Relaxed surfaces of TaNb4C5 (Immm)

Miller indices refer to the conventional cell with roughly a = 3.2 Å, b = 4.5 Å, c = 16.0 Å. A slab's termination, or an adsorbate's site, needn't be the most stable one. Unless it was free, the lattice is the bulk crystal's, which may come from another functional.

A (105) slab with N added as an adsorbate (40 C, 1 N, 32 Nb and 8 Ta atoms), relaxed in RPBE with the first 40 atoms held:
81
Lattice="9.0113 0 0 -2.2528 11.2508 0 0 0 21.6745" pbc="T T F"
C 2.253 0.004 6.159
C 6.758 0.004 6.159
C 0 2.24 6.167
C 4.506 2.24 6.167
C 2.253 4.503 6.165
C 6.758 4.503 6.165
C 0 6.757 6.166
C 4.506 6.757 6.166
C 2.253 9.019 6.187
C 6.758 9.019 6.187
Ta 0 0.005 6.348
Ta 4.506 0.005 6.348
Nb 2.253 2.26 6.352
Nb 6.758 2.26 6.352
Nb 0 4.503 6.35
Nb 4.506 4.503 6.35
Nb 2.253 6.752 6.362
Nb 6.758 6.752 6.362
Nb 0 9.004 6.354
Nb 4.506 9.004 6.354
C 2.253 2.261 8.409
C 6.758 2.261 8.409
C 0 4.498 8.403
C 4.506 4.498 8.403
C 2.253 6.767 8.43
C 6.758 6.767 8.43
C 0 9.007 8.41
C 4.506 9.007 8.41
C 2.253 11.244 8.4
C 6.758 11.244 8.4
Nb 2.253 0.017 8.54
Nb 6.758 0.017 8.54
Nb 0 2.247 8.53
Nb 4.506 2.247 8.53
Nb 2.253 4.513 8.52
Nb 6.758 4.513 8.52
Nb 0 6.746 8.521
Nb 4.506 6.746 8.521
Ta 2.253 9.004 8.527
Ta 6.758 9.004 8.527
Nb 2.237 2.28 10.606
Nb 6.771 2.257 10.631
Nb 4.466 4.479 10.643
Ta 2.247 6.75 10.638
Ta 6.752 6.763 10.629
Nb 0.003 9.019 10.635
Nb 4.508 9.016 10.639
Nb 0.016 0.036 10.667
Nb 4.507 0.004 10.655
Nb 0.026 4.469 10.668
C 2.254 8.992 10.74
C 6.763 9.006 10.743
C 2.263 0.019 10.768
C 6.765 0.007 10.766
C 4.502 2.244 10.761
C -0.004 2.253 10.773
C 2.251 4.523 10.776
C 6.749 4.52 10.758
C -0.008 6.753 10.751
C 4.505 6.75 10.76
Nb 4.573 2.206 12.832
Ta 6.731 4.534 12.807
Nb -0.037 6.768 12.806
Nb 4.519 6.766 12.816
Nb 2.267 8.99 12.804
Nb 6.762 9.025 12.807
Nb 0.053 11.186 12.834
Nb 4.517 11.222 12.819
Nb -0.081 2.249 12.895
C -0.052 4.555 12.925
Ta 2.261 4.595 12.888
C 0.01 0.014 13.027
C 4.517 -0.001 12.986
C 6.772 2.27 13.007
C 4.49 4.502 13.034
C 2.252 6.731 12.99
C 6.751 6.746 12.98
C 0.003 9.017 13.007
C 4.512 9.002 12.999
C 2.363 2.187 13.574
N 1.599 2.957 14.268

A (105) slab with N added as an adsorbate (40 C, 1 N, 32 Nb and 8 Ta atoms), relaxed in RPBE with the first 40 atoms held:
81
Lattice="9.0113 0 0 -2.2528 11.2508 0 0 0 21.6745" pbc="T T F"
C 2.253 0.004 6.159
C 6.758 0.004 6.159
C 0 2.24 6.167
C 4.506 2.24 6.167
C 2.253 4.503 6.165
C 6.758 4.503 6.165
C 0 6.757 6.166
C 4.506 6.757 6.166
C 2.253 9.019 6.187
C 6.758 9.019 6.187
Ta 0 0.005 6.348
Ta 4.506 0.005 6.348
Nb 2.253 2.26 6.352
Nb 6.758 2.26 6.352
Nb 0 4.503 6.35
Nb 4.506 4.503 6.35
Nb 2.253 6.752 6.362
Nb 6.758 6.752 6.362
Nb 0 9.004 6.354
Nb 4.506 9.004 6.354
C 2.253 2.261 8.409
C 6.758 2.261 8.409
C 0 4.498 8.403
C 4.506 4.498 8.403
C 2.253 6.767 8.43
C 6.758 6.767 8.43
C 0 9.007 8.41
C 4.506 9.007 8.41
C 2.253 11.244 8.4
C 6.758 11.244 8.4
Nb 2.253 0.017 8.54
Nb 6.758 0.017 8.54
Nb 0 2.247 8.53
Nb 4.506 2.247 8.53
Nb 2.253 4.513 8.52
Nb 6.758 4.513 8.52
Nb 0 6.746 8.521
Nb 4.506 6.746 8.521
Ta 2.253 9.004 8.527
Ta 6.758 9.004 8.527
Nb 2.252 2.256 10.624
Nb 6.757 2.27 10.628
Nb 0.001 4.497 10.622
Nb 4.516 4.484 10.613
Nb 0.019 9.013 10.595
Nb 4.493 9.023 10.633
Nb 0.013 0.004 10.662
Ta 2.221 6.778 10.672
Ta 6.806 6.773 10.662
C 6.754 9.002 10.747
Nb 2.225 11.222 10.672
C 2.243 0.001 10.774
C 6.752 0.021 10.762
C 4.501 2.24 10.761
C 0.001 2.255 10.756
C 2.261 4.52 10.759
C 6.76 4.527 10.772
C 0.004 6.756 10.78
C 4.513 6.75 10.751
C 2.259 8.992 10.754
Nb 6.742 0.059 12.812
Nb 4.499 2.237 12.815
Nb -0.012 2.267 12.812
Ta 2.293 4.496 12.809
Ta 6.738 4.505 12.823
Nb 4.521 6.722 12.799
Nb 6.621 9.041 12.819
Nb 2.201 0.059 12.859
Nb 0.01 6.644 12.898
C 2.286 6.706 12.935
Nb 2.355 9.007 12.872
C 4.509 0.01 13.012
C 8.995 0.009 12.995
C 2.247 2.259 13.003
C 6.756 2.279 13.001
C 0.004 4.526 13.011
C 4.513 4.504 13.005
C 6.79 6.773 13.02
C 4.492 9.012 12.999
C 0.041 9.254 13.743
N 0.613 8.327 14.362

A (105) slab with N added as an adsorbate (40 C, 1 N, 32 Nb and 8 Ta atoms), relaxed in RPBE with the first 40 atoms held:
81
Lattice="9.0113 0 0 -2.2528 11.2508 0 0 0 21.6745" pbc="T T F"
C 2.253 0.004 6.159
C 6.758 0.004 6.159
C 0 2.24 6.167
C 4.506 2.24 6.167
C 2.253 4.503 6.165
C 6.758 4.503 6.165
C 0 6.757 6.166
C 4.506 6.757 6.166
C 2.253 9.019 6.187
C 6.758 9.019 6.187
Ta 0 0.005 6.348
Ta 4.506 0.005 6.348
Nb 2.253 2.26 6.352
Nb 6.758 2.26 6.352
Nb 0 4.503 6.35
Nb 4.506 4.503 6.35
Nb 2.253 6.752 6.362
Nb 6.758 6.752 6.362
Nb 0 9.004 6.354
Nb 4.506 9.004 6.354
C 2.253 2.261 8.409
C 6.758 2.261 8.409
C 0 4.498 8.403
C 4.506 4.498 8.403
C 2.253 6.767 8.43
C 6.758 6.767 8.43
C 0 9.007 8.41
C 4.506 9.007 8.41
C 2.253 11.244 8.4
C 6.758 11.244 8.4
Nb 2.253 0.017 8.54
Nb 6.758 0.017 8.54
Nb 0 2.247 8.53
Nb 4.506 2.247 8.53
Nb 2.253 4.513 8.52
Nb 6.758 4.513 8.52
Nb 0 6.746 8.521
Nb 4.506 6.746 8.521
Ta 2.253 9.004 8.527
Ta 6.758 9.004 8.527
Nb 4.51 0 10.636
Nb 0.008 4.498 10.608
Nb 4.506 4.503 10.58
Nb -0.01 9.031 10.631
Nb 4.514 9.019 10.633
Nb -2.25 11.24 10.639
Nb 2.277 2.296 10.662
Nb 6.749 2.278 10.655
Ta 2.276 6.733 10.666
Ta 6.727 6.741 10.664
C 2.249 8.989 10.728
C 6.759 8.984 10.739
C 2.255 0.025 10.763
C 6.764 0.015 10.759
C 0.004 2.249 10.763
C 4.513 2.248 10.77
C 2.253 4.519 10.787
C 6.755 4.515 10.781
C -0.005 6.764 10.753
C 4.499 6.759 10.776
Nb 2.236 0.01 12.813
Nb 4.536 2.099 12.829
Nb 0.002 2.22 12.814
Nb -0.013 6.801 12.804
Nb 2.222 9.025 12.788
Nb 6.783 9.005 12.806
Nb 4.543 11.239 12.809
Ta 2.128 4.515 12.898
Ta 6.831 4.496 12.87
C 2.23 6.767 12.946
Nb 4.485 6.87 12.865
C 0.006 0.011 13.002
C 4.514 0.011 13.002
C 2.299 2.304 13.033
C 6.759 2.259 13.002
C 0.016 4.509 13.02
C 6.762 6.761 12.985
C -0.003 9.015 12.998
C 4.508 8.989 13.002
C 4.876 4.625 13.889
N 3.815 4.98 14.419

A (105) slab (40 C, 32 Nb and 8 Ta atoms), relaxed in RPBE with the first 40 atoms held:
80
Lattice="9.0113 0 0 -2.2528 11.2508 0 0 0 21.6745" pbc="T T F"
C 2.253 0.004 6.159
C 6.758 0.004 6.159
C 0 2.24 6.167
C 4.506 2.24 6.167
C 2.253 4.503 6.165
C 6.758 4.503 6.165
C 0 6.757 6.166
C 4.506 6.757 6.166
C 2.253 9.019 6.187
C 6.758 9.019 6.187
Ta 0 0.005 6.348
Ta 4.506 0.005 6.348
Nb 2.253 2.26 6.352
Nb 6.758 2.26 6.352
Nb 0 4.503 6.35
Nb 4.506 4.503 6.35
Nb 2.253 6.752 6.362
Nb 6.758 6.752 6.362
Nb 0 9.004 6.354
Nb 4.506 9.004 6.354
C 2.253 2.261 8.409
C 6.758 2.261 8.409
C 0 4.498 8.403
C 4.506 4.498 8.403
C 2.253 6.767 8.43
C 6.758 6.767 8.43
C 0 9.007 8.41
C 4.506 9.007 8.41
C 2.253 11.244 8.4
C 6.758 11.244 8.4
Nb 2.253 0.017 8.54
Nb 6.758 0.017 8.54
Nb 0 2.247 8.53
Nb 4.506 2.247 8.53
Nb 2.253 4.513 8.52
Nb 6.758 4.513 8.52
Nb 0 6.746 8.521
Nb 4.506 6.746 8.521
Ta 2.253 9.004 8.527
Ta 6.758 9.004 8.527
Nb 2.253 2.256 10.638
Nb 6.76 2.257 10.638
Nb 0 4.49 10.627
Nb 4.506 4.491 10.627
Ta 2.252 6.761 10.64
Ta 6.758 6.76 10.64
Nb 0 9.022 10.646
Nb 4.505 9.021 10.648
C 2.252 8.993 10.743
C 6.758 8.993 10.743
Nb -2.253 11.248 10.651
Nb 2.252 11.248 10.651
C 2.253 0.011 10.768
C 6.758 0.011 10.768
C 0.001 2.25 10.763
C 4.506 2.25 10.763
C 2.253 4.517 10.772
C 6.759 4.517 10.772
C 0 6.755 10.762
C 4.505 6.755 10.762
Nb 2.253 0.006 12.822
Nb 6.759 0.005 12.821
Nb 0.002 2.249 12.818
Nb 4.508 2.249 12.818
Ta 2.254 4.505 12.822
Ta 6.758 4.505 12.822
Nb -0.001 6.756 12.816
Nb 4.505 6.758 12.817
Nb 2.252 9.009 12.81
Nb 6.757 9.008 12.81
C 0 0.007 13.005
C 4.505 0.007 13.005
C 2.252 2.27 13.003
C 6.758 2.271 13.002
C 0 4.506 13.011
C 4.506 4.505 13.01
C 2.253 6.74 12.985
C 6.759 6.741 12.985
C 0 9.004 13.001
C 4.506 9.003 13.004
